Relaxed crystal structures

NaErS2 (R-3m), relaxed in r2SCAN:
{"group": "R-3m", "cell": {"a": 3.927, "c": 19.787}, "sites": [["Na", "3a", 0, 0, 0], ["Er", "3b", 0, 0, 0.5], ["S", "6c", 0, 0, 0.2423]]}

NaLuO2 (R-3m), relaxed in PBEsol:
{"group": "R-3m", "cell": {"a": 3.306, "c": 16.473}, "sites": [["Na", "3a", 0, 0, 0], ["Lu", "3b", 0, 0, 0.5], ["O", "6c", 0, 0, 0.2367]]}

LiLuO2 (Fd-3m), relaxed in r2SCAN:
{"group": "Fd-3m", "origin": 2, "cell": {"a": 9.125}, "sites": [["Li", "16c", 0, 0, 0], ["Lu", "16d", 0.5, 0.5, 0.5], ["O", "32e", 0.2564, 0.2564, 0.2564]]}
